Relaxed structures: Ni4In3Sn2Sb

Biaxial strain was applied to Ni4In3Sn2Sb in the (0001) plane. Positive strain is tensile. The atoms and the rest of the lattice relaxed, so that the only stress is the imposed one.

Ni4In3Sn2Sb (P3m1), -1.2% biaxial strain in the (0001) plane, relaxed in r2SCAN (VASP):
{"group": "P3m1", "cell": {"a": 4.059, "c": 12.915}, "sites": [["In", "1b", "1/3", "2/3", 0.4245], ["In", "1b", "1/3", "2/3", 0.7902], ["In", "1c", "2/3", "1/3", 0.9244], ["Ni", "1b", "1/3", "2/3", 0.0122], ["Ni", "1b", "1/3", "2/3", 0.2054], ["Ni", "1c", "2/3", "1/3", 0.5095], ["Ni", "1c", "2/3", "1/3", 0.6991], ["Sb", "1a", 0, 0, 0.607], ["Sn", "1a", 0, 0, 0.1037], ["Sn", "1c", "2/3", "1/3", 0.2857]]}

Ni4In3Sn2Sb (P3m1), -1.2% biaxial strain in the (0001) plane, relaxed in PBEsol (VASP):
{"group": "P3m1", "cell": {"a": 4.034, "c": 12.858}, "sites": [["In", "1b", "1/3", "2/3", 0.4247], ["In", "1b", "1/3", "2/3", 0.7902], ["In", "1c", "2/3", "1/3", 0.9242], ["Ni", "1b", "1/3", "2/3", 0.0119], ["Ni", "1b", "1/3", "2/3", 0.2051], ["Ni", "1c", "2/3", "1/3", 0.5097], ["Ni", "1c", "2/3", "1/3", 0.6995], ["Sb", "1a", 0, 0, 0.6072], ["Sn", "1a", 0, 0, 0.1035], ["Sn", "1c", "2/3", "1/3", 0.2856]]}

Ni4In3Sn2Sb (P3m1), -2.4% biaxial strain in the (0001) plane, relaxed in r2SCAN (VASP):
{"group": "P3m1", "cell": {"a": 4.01, "c": 13.087}, "sites": [["In", "1b", "1/3", "2/3", 0.4242], ["In", "1b", "1/3", "2/3", 0.7901], ["In", "1c", "2/3", "1/3", 0.9245], ["Ni", "1b", "1/3", "2/3", 0.0127], ["Ni", "1b", "1/3", "2/3", 0.205], ["Ni", "1c", "2/3", "1/3", 0.5104], ["Ni", "1c", "2/3", "1/3", 0.6987], ["Sb", "1a", 0, 0, 0.6068], ["Sn", "1a", 0, 0, 0.1039], ["Sn", "1c", "2/3", "1/3", 0.2854]]}

Ni4In3Sn2Sb (P3m1), -2.4% biaxial strain in the (0001) plane, relaxed in PBEsol (VASP):
{"group": "P3m1", "cell": {"a": 3.985, "c": 13.043}, "sites": [["In", "1b", "1/3", "2/3", 0.4243], ["In", "1b", "1/3", "2/3", 0.7903], ["In", "1c", "2/3", "1/3", 0.9243], ["Ni", "1b", "1/3", "2/3", 0.0125], ["Ni", "1b", "1/3", "2/3", 0.2046], ["Ni", "1c", "2/3", "1/3", 0.5106], ["Ni", "1c", "2/3", "1/3", 0.699], ["Sb", "1a", 0, 0, 0.6071], ["Sn", "1a", 0, 0, 0.1036], ["Sn", "1c", "2/3", "1/3", 0.2853]]}

Ni4In3Sn2Sb (P3m1), -3.6% biaxial strain in the (0001) plane, relaxed in r2SCAN (VASP):
{"group": "P3m1", "cell": {"a": 3.961, "c": 13.291}, "sites": [["In", "1b", "1/3", "2/3", 0.4239], ["In", "1b", "1/3", "2/3", 0.79], ["In", "1c", "2/3", "1/3", 0.9248], ["Ni", "1b", "1/3", "2/3", 0.0134], ["Ni", "1b", "1/3", "2/3", 0.2045], ["Ni", "1c", "2/3", "1/3", 0.5113], ["Ni", "1c", "2/3", "1/3", 0.6981], ["Sb", "1a", 0, 0, 0.6067], ["Sn", "1a", 0, 0, 0.1042], ["Sn", "1c", "2/3", "1/3", 0.2849]]}

Ni4In3Sn2Sb (P3m1), -3.6% biaxial strain in the (0001) plane, relaxed in PBEsol (VASP):
{"group": "P3m1", "cell": {"a": 3.936, "c": 13.248}, "sites": [["In", "1b", "1/3", "2/3", 0.4241], ["In", "1b", "1/3", "2/3", 0.7901], ["In", "1c", "2/3", "1/3", 0.9246], ["Ni", "1b", "1/3", "2/3", 0.0132], ["Ni", "1b", "1/3", "2/3", 0.204], ["Ni", "1c", "2/3", "1/3", 0.5116], ["Ni", "1c", "2/3", "1/3", 0.6984], ["Sb", "1a", 0, 0, 0.607], ["Sn", "1a", 0, 0, 0.1039], ["Sn", "1c", "2/3", "1/3", 0.2849]]}

Ni4In3Sn2Sb (P3m1), -3.6% biaxial strain in the (0001) plane, other dimensions held, relaxed in r2SCAN (VASP):
{"group": "P3m1", "cell": {"a": 3.961, "c": 12.76}, "sites": [["In", "1b", "1/3", "2/3", 0.4241], ["In", "1b", "1/3", "2/3", 0.7906], ["In", "1c", "2/3", "1/3", 0.9236], ["Ni", "1b", "1/3", "2/3", 0.0117], ["Ni", "1b", "1/3", "2/3", 0.2054], ["Ni", "1c", "2/3", "1/3", 0.5095], ["Ni", "1c", "2/3", "1/3", 0.6996], ["Sb", "1a", 0, 0, 0.6068], ["Sn", "1a", 0, 0, 0.104], ["Sn", "1c", "2/3", "1/3", 0.2864]]}

Ni4In3Sn2Sb (P3m1), -3.6% biaxial strain in the (0001) plane, other dimensions held, relaxed in PBEsol (VASP):
{"group": "P3m1", "cell": {"a": 3.936, "c": 12.692}, "sites": [["In", "1b", "1/3", "2/3", 0.4241], ["In", "1b", "1/3", "2/3", 0.7908], ["In", "1c", "2/3", "1/3", 0.9234], ["Ni", "1b", "1/3", "2/3", 0.0114], ["Ni", "1b", "1/3", "2/3", 0.2051], ["Ni", "1c", "2/3", "1/3", 0.5096], ["Ni", "1c", "2/3", "1/3", 0.7], ["Sb", "1a", 0, 0, 0.607], ["Sn", "1a", 0, 0, 0.1037], ["Sn", "1c", "2/3", "1/3", 0.2864]]}
